Relaxed surfaces of Ni3Sn (P63/mmc)

Miller indices refer to the conventional cell with roughly a = 5.2 Å, c = 4.2 Å. A slab's termination, or an adsorbate's site, needn't be the most stable one. Unless it was free, the lattice is the bulk crystal's, which may come from another functional.

A (10-10) slab (12 Ni and 4 Sn atoms), relaxed in r2SCAN:
16
Lattice="4.2069 0 0 0 5.2453 0 0 0 21.851" pbc="T T F"
Sn 1.052 2.623 7.101
Ni 1.052 0 7.412
Ni 3.155 1.239 7.918
Ni 3.155 4.006 7.918
Ni 1.052 1.291 9.418
Ni 1.052 3.954 9.418
Ni 3.155 0 10.095
Sn 3.155 2.623 10.152
Sn 1.052 0 11.699
Ni 1.052 2.623 11.756
Ni 3.155 1.332 12.433
Ni 3.155 3.914 12.433
Ni 1.052 1.383 13.933
Ni 1.052 3.862 13.933
Ni 3.155 2.623 14.439
Sn 3.155 0 14.75

A (10-10) slab with H added as an adsorbate (1 H, 24 Ni and 8 Sn atoms), relaxed in r2SCAN with the first 16 atoms held:
33
Lattice="4.2069 5.2453 0 -4.2069 5.2453 0 0 0 21.851" pbc="T T F"
Sn 1.052 2.623 5.851
Sn 1.052 7.868 5.851
Ni -3.155 5.245 6.162
Ni 1.052 5.245 6.162
Ni -1.052 4.006 6.668
Ni 3.155 4.006 6.668
Ni -1.052 6.484 6.668
Ni 3.155 6.484 6.668
Ni -3.155 3.954 8.168
Ni 1.052 3.954 8.168
Ni -3.155 6.536 8.168
Ni 1.052 6.536 8.168
Ni -1.052 5.245 8.845
Ni 3.155 5.245 8.845
Sn -1.052 2.623 8.902
Sn -1.052 7.868 8.902
Ni 1.051 2.623 10.508
Sn -3.157 5.248 10.45
Sn 1.05 5.243 10.45
Ni 1.053 7.868 10.496
Ni -1.054 1.341 11.191
Ni -1.054 3.905 11.191
Ni -1.057 6.581 11.189
Ni -1.057 9.155 11.189
Ni 1.064 1.363 12.725
Ni 1.064 3.882 12.725
Ni 1.06 6.627 12.67
Ni 1.06 9.109 12.67
Ni -1.06 2.623 13.245
Ni -1.016 7.868 13.206
Sn 3.156 5.238 13.51
Sn -1.051 5.252 13.51
H 0.554 2.623 13.693

A (10-10) slab with H added as an adsorbate (1 H, 24 Ni and 8 Sn atoms), relaxed in r2SCAN with the first 16 atoms held:
33
Lattice="4.2069 5.2453 0 -4.2069 5.2453 0 0 0 21.851" pbc="T T F"
Sn 1.052 2.623 5.851
Sn 1.052 7.868 5.851
Ni -3.155 5.245 6.162
Ni 1.052 5.245 6.162
Ni -1.052 4.006 6.668
Ni 3.155 4.006 6.668
Ni -1.052 6.484 6.668
Ni 3.155 6.484 6.668
Ni -3.155 3.954 8.168
Ni 1.052 3.954 8.168
Ni -3.155 6.536 8.168
Ni 1.052 6.536 8.168
Ni -1.052 5.245 8.845
Ni 3.155 5.245 8.845
Sn -1.052 2.623 8.902
Sn -1.052 7.868 8.902
Sn -3.155 5.245 10.446
Sn 1.052 5.244 10.447
Ni 1.052 2.622 10.508
Ni 1.052 7.867 10.495
Ni -1.053 1.338 11.192
Ni -1.053 3.906 11.192
Ni -1.051 6.583 11.192
Ni -1.051 9.151 11.192
Ni 1.052 1.344 12.72
Ni 1.052 3.901 12.72
Ni 1.052 6.635 12.676
Ni 1.052 9.099 12.674
Ni -1.039 2.621 13.234
Ni -1.065 7.867 13.234
Sn -1.052 5.244 13.506
Sn 3.155 5.244 13.506
H 1.052 2.622 13.714

A (10-10) slab with H added as an adsorbate (1 H, 24 Ni and 8 Sn atoms), relaxed in r2SCAN with the first 16 atoms held:
33
Lattice="4.2069 5.2453 0 -4.2069 5.2453 0 0 0 21.851" pbc="T T F"
Sn 1.052 2.623 5.851
Sn 1.052 7.868 5.851
Ni -3.155 5.245 6.162
Ni 1.052 5.245 6.162
Ni -1.052 4.006 6.668
Ni 3.155 4.006 6.668
Ni -1.052 6.484 6.668
Ni 3.155 6.484 6.668
Ni -3.155 3.954 8.168
Ni 1.052 3.954 8.168
Ni -3.155 6.536 8.168
Ni 1.052 6.536 8.168
Ni -1.052 5.245 8.845
Ni 3.155 5.245 8.845
Sn -1.052 2.623 8.902
Sn -1.052 7.868 8.902
Ni 1.056 2.623 10.506
Sn -3.155 5.246 10.457
Sn 1.051 5.246 10.457
Ni 1.047 7.868 10.506
Ni -1.052 1.335 11.181
Ni -1.052 3.91 11.181
Ni -1.052 6.596 11.194
Ni -1.052 9.141 11.192
Ni 1.045 1.384 12.686
Ni 1.045 3.86 12.685
Ni 1.059 6.63 12.686
Ni 1.059 9.106 12.685
Ni -1.052 2.623 13.194
Ni -1.052 7.87 13.291
Sn 3.155 5.234 13.507
Sn -1.052 5.256 13.507
H -1.052 7.9 14.753

A (10-10) slab with S added as an adsorbate (24 Ni, 1 S and 8 Sn atoms), relaxed in r2SCAN with the first 16 atoms held:
33
Lattice="4.2069 5.2453 0 -4.2069 5.2453 0 0 0 21.851" pbc="T T F"
Sn 1.052 2.623 5.851
Sn 1.052 7.868 5.851
Ni -3.155 5.245 6.162
Ni 1.052 5.245 6.162
Ni -1.052 4.006 6.668
Ni 3.155 4.006 6.668
Ni -1.052 6.484 6.668
Ni 3.155 6.484 6.668
Ni -3.155 3.954 8.168
Ni 1.052 3.954 8.168
Ni -3.155 6.536 8.168
Ni 1.052 6.536 8.168
Ni -1.052 5.245 8.845
Ni 3.155 5.245 8.845
Sn -1.052 2.623 8.902
Sn -1.052 7.868 8.902
Sn -3.155 5.222 10.435
Sn 1.051 5.269 10.435
Ni 1.052 2.623 10.498
Ni 1.052 7.868 10.516
Ni -1.049 1.361 11.215
Ni -1.049 3.884 11.215
Ni -1.055 6.607 11.215
Ni -1.055 9.13 11.215
Ni 1.052 1.314 12.655
Ni 1.051 3.932 12.655
Ni 1.051 6.643 12.702
Ni 1.051 9.094 12.702
Ni -0.982 2.623 13.347
Ni -1.122 7.868 13.348
Sn -1.052 5.245 13.5
Sn 3.155 5.245 13.5
S 1.051 2.623 14.342
